Relaxed structures from a DFT study of the reaction 2 Bi (top layer) → Bi2(g) + a dimer vacancy (desorption of a group V dimer) at the two atoms of one dimer (bare Bi and bare Bi) on clean Si(001)-2×1, strained by +3.0% in its plane, with its top layer of Bi

They can include metastable forms and reference structures, such as a clean host or a free molecule. Learned potentials proposed many of the starting structures, and made any amorphous part.

A slab (Bi16H32Si96), relaxed in r2SCAN+rVV10 with the first 64 atoms held:
144
Lattice="15.836 0 0 0 15.836 0 0 0 22.5" pbc="T T F"
H 1.98 0.826 6
H 5.939 0.826 6
H 9.898 0.826 6
H 13.857 0.826 6
H 1.98 3.134 6
H 5.939 3.134 6
H 9.898 3.134 6
H 13.857 3.134 6
H 1.98 4.785 6
H 5.939 4.785 6
H 9.898 4.785 6
H 13.857 4.785 6
H 1.98 7.093 6
H 5.939 7.093 6
H 9.898 7.093 6
H 13.857 7.093 6
H 1.98 8.743 6
H 5.939 8.743 6
H 9.898 8.743 6
H 13.857 8.743 6
H 1.98 11.052 6
H 5.939 11.052 6
H 9.898 11.052 6
H 13.857 11.052 6
H 1.98 12.703 6
H 5.939 12.703 6
H 9.898 12.703 6
H 13.857 12.703 6
H 1.98 15.011 6
H 5.939 15.011 6
H 9.898 15.011 6
H 13.857 15.011 6
Si 1.98 1.98 6.943
Si 5.939 1.98 6.943
Si 9.898 1.98 6.943
Si 13.857 1.98 6.943
Si 1.98 5.939 6.943
Si 5.939 5.939 6.943
Si 9.898 5.939 6.943
Si 13.857 5.939 6.943
Si 1.98 9.898 6.943
Si 5.939 9.898 6.943
Si 9.898 9.898 6.943
Si 13.857 9.898 6.943
Si 1.98 13.857 6.943
Si 5.939 13.857 6.943
Si 9.898 13.857 6.943
Si 13.857 13.857 6.943
Si 0 1.98 8.273
Si 3.959 1.98 8.273
Si 7.918 1.98 8.273
Si 11.877 1.98 8.273
Si 0 5.939 8.273
Si 3.959 5.939 8.273
Si 7.918 5.939 8.273
Si 11.877 5.939 8.273
Si 0 9.898 8.273
Si 3.959 9.898 8.273
Si 7.918 9.898 8.273
Si 11.877 9.898 8.273
Si 0 13.857 8.273
Si 3.959 13.857 8.273
Si 7.918 13.857 8.273
Si 11.877 13.857 8.273
Si 3.977 0 9.6
Si 7.899 0 9.6
Si 11.896 0 9.6
Si 15.817 0 9.6
Si 3.979 3.959 9.6
Si 7.9 3.959 9.6
Si 11.897 3.959 9.6
Si 15.818 3.959 9.6
Si 3.977 7.918 9.6
Si 7.899 7.918 9.6
Si 11.895 7.918 9.6
Si 15.817 7.918 9.6
Si 3.979 11.877 9.6
Si 7.9 11.877 9.601
Si 11.897 11.877 9.601
Si 15.818 11.877 9.6
Si 1.979 0 10.872
Si 9.897 0 10.872
Si 1.981 3.959 10.872
Si 9.898 3.959 10.872
Si 1.979 7.918 10.872
Si 9.897 7.918 10.872
Si 1.981 11.877 10.872
Si 9.898 11.877 10.872
Si 5.938 0 10.984
Si 13.856 0 10.985
Si 5.94 3.959 10.985
Si 13.857 3.959 10.985
Si 5.938 7.918 10.984
Si 13.856 7.918 10.985
Si 5.939 11.877 10.985
Si 13.857 11.877 10.985
Si 1.98 1.979 12.168
Si 9.898 1.979 12.168
Si 1.98 5.938 12.168
Si 9.898 5.939 12.168
Si 1.98 9.898 12.168
Si 9.898 9.897 12.168
Si 1.98 13.857 12.168
Si 9.898 13.857 12.168
Si 5.94 1.979 12.347
Si 13.858 1.979 12.348
Si 5.939 5.939 12.347
Si 13.857 5.939 12.348
Si 5.939 9.897 12.347
Si 13.857 9.898 12.348
Si 5.939 13.857 12.347
Si 13.858 13.857 12.348
Si 0.091 1.98 13.563
Si 3.87 1.978 13.563
Si 8.009 1.979 13.563
Si 11.787 1.979 13.563
Si 0.091 5.939 13.563
Si 3.869 5.937 13.563
Si 8.009 5.94 13.563
Si 11.787 5.938 13.563
Si 0.091 9.899 13.563
Si 3.87 9.897 13.563
Si 8.009 9.898 13.563
Si 11.787 9.897 13.564
Si 0.092 13.857 13.563
Si 3.869 13.856 13.563
Si 8.009 13.858 13.563
Si 11.787 13.855 13.563
Bi 0.425 0 15.322
Bi 3.543 -0.001 15.323
Bi 8.342 0 15.323
Bi 11.461 -0.001 15.322
Bi 0.418 3.96 15.321
Bi 3.537 3.958 15.323
Bi 8.334 3.959 15.321
Bi 11.454 3.958 15.322
Bi 0.424 7.918 15.322
Bi 3.543 7.917 15.322
Bi 8.341 7.918 15.322
Bi 11.46 7.917 15.323
Bi 0.418 11.878 15.322
Bi 3.537 11.876 15.323
Bi 8.334 11.878 15.321
Bi 11.453 11.876 15.323

A slab (Bi16H32Si96), relaxed in r2SCAN+rVV10 with the first 64 atoms held:
144
Lattice="15.836 0 0 0 15.836 0 0 0 25" pbc="T T F"
H 1.98 0.826 6
H 5.939 0.826 6
H 9.898 0.826 6
H 13.857 0.826 6
H 1.98 3.134 6
H 5.939 3.134 6
H 9.898 3.134 6
H 13.857 3.134 6
H 1.98 4.785 6
H 5.939 4.785 6
H 9.898 4.785 6
H 13.857 4.785 6
H 1.98 7.093 6
H 5.939 7.093 6
H 9.898 7.093 6
H 13.857 7.093 6
H 1.98 8.743 6
H 5.939 8.743 6
H 9.898 8.743 6
H 13.857 8.743 6
H 1.98 11.052 6
H 5.939 11.052 6
H 9.898 11.052 6
H 13.857 11.052 6
H 1.98 12.703 6
H 5.939 12.703 6
H 9.898 12.703 6
H 13.857 12.703 6
H 1.98 15.011 6
H 5.939 15.011 6
H 9.898 15.011 6
H 13.857 15.011 6
Si 1.98 1.98 6.942
Si 5.939 1.98 6.942
Si 9.898 1.98 6.942
Si 13.857 1.98 6.942
Si 1.98 5.939 6.942
Si 5.939 5.939 6.942
Si 9.898 5.939 6.942
Si 13.857 5.939 6.942
Si 1.98 9.898 6.942
Si 5.939 9.898 6.942
Si 9.898 9.898 6.942
Si 13.857 9.898 6.942
Si 1.98 13.857 6.942
Si 5.939 13.857 6.942
Si 9.898 13.857 6.942
Si 13.857 13.857 6.942
Si 0 1.98 8.273
Si 3.959 1.98 8.273
Si 7.918 1.98 8.273
Si 11.877 1.98 8.273
Si 0 5.939 8.273
Si 3.959 5.939 8.273
Si 7.918 5.939 8.273
Si 11.877 5.939 8.273
Si 0 9.898 8.273
Si 3.959 9.898 8.273
Si 7.918 9.898 8.273
Si 11.877 9.898 8.273
Si 0 13.857 8.273
Si 3.959 13.857 8.273
Si 7.918 13.857 8.273
Si 11.877 13.857 8.273
Si 3.98 0 9.6
Si 7.897 0 9.601
Si 11.896 0.001 9.6
Si 15.816 0 9.601
Si 3.98 3.96 9.599
Si 7.898 3.958 9.6
Si 11.897 3.96 9.6
Si 15.816 3.959 9.6
Si 3.978 7.918 9.601
Si 7.896 7.918 9.601
Si 11.897 7.918 9.6
Si 15.817 7.919 9.601
Si 3.981 11.876 9.599
Si 7.898 11.876 9.601
Si 11.897 11.878 9.601
Si 15.817 11.877 9.601
Si 1.98 -0.001 10.867
Si 9.897 0 10.868
Si 1.98 3.959 10.869
Si 9.898 3.959 10.868
Si 1.98 7.918 10.867
Si 9.897 7.918 10.868
Si 1.98 11.878 10.868
Si 9.897 11.877 10.869
Si 5.938 0 10.989
Si 13.856 0.001 10.986
Si 5.94 3.958 10.987
Si 13.856 3.958 10.987
Si 5.937 7.917 10.988
Si 13.856 7.919 10.986
Si 5.938 11.877 10.988
Si 13.857 11.879 10.988
Si 1.979 1.979 12.163
Si 9.898 1.98 12.164
Si 1.981 5.939 12.163
Si 9.9 5.939 12.162
Si 1.98 9.898 12.163
Si 9.898 9.896 12.162
Si 1.981 13.856 12.163
Si 9.898 13.857 12.164
Si 13.857 5.938 12.349
Si 13.858 9.898 12.349
Si 5.939 1.98 12.352
Si 13.857 1.979 12.351
Si 5.938 5.937 12.352
Si 5.938 9.897 12.352
Si 5.939 13.856 12.352
Si 13.857 13.858 12.351
Si 0.093 1.98 13.562
Si 3.864 1.977 13.563
Si 8.013 1.98 13.563
Si 11.783 1.981 13.562
Si 0.095 5.939 13.56
Si 3.864 5.938 13.564
Si 8.014 5.939 13.561
Si 11.784 5.938 13.562
Si 0.094 9.896 13.561
Si 3.865 9.896 13.563
Si 8.012 9.899 13.562
Si 11.783 9.898 13.56
Si 0.096 13.856 13.561
Si 3.865 13.854 13.563
Si 8.013 13.857 13.562
Si 11.783 13.857 13.561
Bi 0.424 0 15.323
Bi 8.342 0 15.323
Bi 11.455 0 15.321
Bi 0.415 3.959 15.322
Bi 3.531 3.958 15.322
Bi 8.345 3.961 15.323
Bi 11.46 3.96 15.322
Bi 0.422 7.919 15.322
Bi 3.536 7.917 15.324
Bi 8.342 7.918 15.32
Bi 11.457 7.918 15.32
Bi 0.424 11.875 15.322
Bi 3.539 11.874 15.324
Bi 8.339 11.878 15.323
Bi 11.453 11.877 15.321
Bi 3.538 15.834 15.323

A slab (Bi14H32Si96), relaxed in r2SCAN+rVV10 with the first 64 atoms held:
142
Lattice="15.836 0 0 0 15.836 0 0 0 25" pbc="T T F"
H 1.98 0.826 6
H 5.939 0.826 6
H 9.898 0.826 6
H 13.857 0.826 6
H 1.98 3.134 6
H 5.939 3.134 6
H 9.898 3.134 6
H 13.857 3.134 6
H 1.98 4.785 6
H 5.939 4.785 6
H 9.898 4.785 6
H 13.857 4.785 6
H 1.98 7.093 6
H 5.939 7.093 6
H 9.898 7.093 6
H 13.857 7.093 6
H 1.98 8.743 6
H 5.939 8.743 6
H 9.898 8.743 6
H 13.857 8.743 6
H 1.98 11.052 6
H 5.939 11.052 6
H 9.898 11.052 6
H 13.857 11.052 6
H 1.98 12.703 6
H 5.939 12.703 6
H 9.898 12.703 6
H 13.857 12.703 6
H 1.98 15.011 6
H 5.939 15.011 6
H 9.898 15.011 6
H 13.857 15.011 6
Si 1.98 1.98 6.942
Si 5.939 1.98 6.942
Si 9.898 1.98 6.942
Si 13.857 1.98 6.942
Si 1.98 5.939 6.942
Si 5.939 5.939 6.942
Si 9.898 5.939 6.942
Si 13.857 5.939 6.942
Si 1.98 9.898 6.942
Si 5.939 9.898 6.942
Si 9.898 9.898 6.942
Si 13.857 9.898 6.942
Si 1.98 13.857 6.942
Si 5.939 13.857 6.942
Si 9.898 13.857 6.942
Si 13.857 13.857 6.942
Si 0 1.98 8.273
Si 3.959 1.98 8.273
Si 7.918 1.98 8.273
Si 11.877 1.98 8.273
Si 0 5.939 8.273
Si 3.959 5.939 8.273
Si 7.918 5.939 8.273
Si 11.877 5.939 8.273
Si 0 9.898 8.273
Si 3.959 9.898 8.273
Si 7.918 9.898 8.273
Si 11.877 9.898 8.273
Si 0 13.857 8.273
Si 3.959 13.857 8.273
Si 7.918 13.857 8.273
Si 11.877 13.857 8.273
Si 7.857 7.918 9.543
Si 11.937 7.918 9.543
Si 3.991 0 9.616
Si 7.914 0 9.629
Si 11.88 0 9.629
Si 15.803 0 9.616
Si 3.987 3.967 9.61
Si 7.914 3.974 9.624
Si 11.88 3.974 9.623
Si 15.808 3.967 9.609
Si 0.019 7.918 9.554
Si 3.939 7.918 9.554
Si 3.987 11.869 9.61
Si 7.914 11.862 9.624
Si 11.88 11.862 9.624
Si 15.807 11.869 9.609
Si 9.897 7.918 10.686
Si 1.979 0 10.873
Si 1.979 3.961 10.869
Si 9.898 4.024 10.95
Si 1.979 7.918 10.859
Si 5.872 7.918 10.891
Si 13.921 7.918 10.89
Si 1.979 11.875 10.869
Si 5.961 0 11.024
Si 9.898 0 10.958
Si 13.833 0 11.023
Si 5.956 3.985 11.006
Si 13.839 3.985 11.005
Si 9.898 11.812 10.95
Si 5.956 11.851 11.006
Si 13.839 11.851 11.005
Si 9.896 6.122 12.146
Si 9.896 9.714 12.146
Si 1.978 1.982 12.166
Si 9.896 2.036 12.242
Si 1.978 5.944 12.157
Si 1.978 9.892 12.157
Si 9.897 13.8 12.242
Si 1.978 13.854 12.165
Si 5.935 6.02 12.31
Si 13.859 6.02 12.31
Si 5.935 9.816 12.31
Si 13.859 9.816 12.31
Si 5.953 2.01 12.379
Si 13.841 2.01 12.378
Si 5.953 13.826 12.379
Si 13.84 13.826 12.378
Si 0.087 5.963 13.543
Si 3.871 5.96 13.542
Si 7.973 6.574 13.477
Si 11.821 6.573 13.474
Si 7.973 9.261 13.477
Si 11.82 9.263 13.474
Si 0.086 9.874 13.543
Si 3.87 9.875 13.543
Si 0.093 1.987 13.565
Si 3.865 1.988 13.565
Si 8.006 2.141 13.641
Si 11.788 2.14 13.637
Si 8.006 13.694 13.641
Si 11.788 13.696 13.637
Si 0.092 13.85 13.565
Si 3.865 13.847 13.565
Bi 0.423 0 15.32
Bi 3.537 -0.001 15.318
Bi 0.418 3.981 15.306
Bi 3.534 3.98 15.307
Bi 8.35 4.423 15.26
Bi 11.44 4.421 15.258
Bi 0.434 7.918 15.322
Bi 3.527 7.918 15.319
Bi 8.349 11.411 15.26
Bi 11.439 11.414 15.258
Bi 0.417 11.856 15.306
Bi 3.532 11.855 15.307
Bi 8.353 0 15.354
Bi 11.446 0 15.351
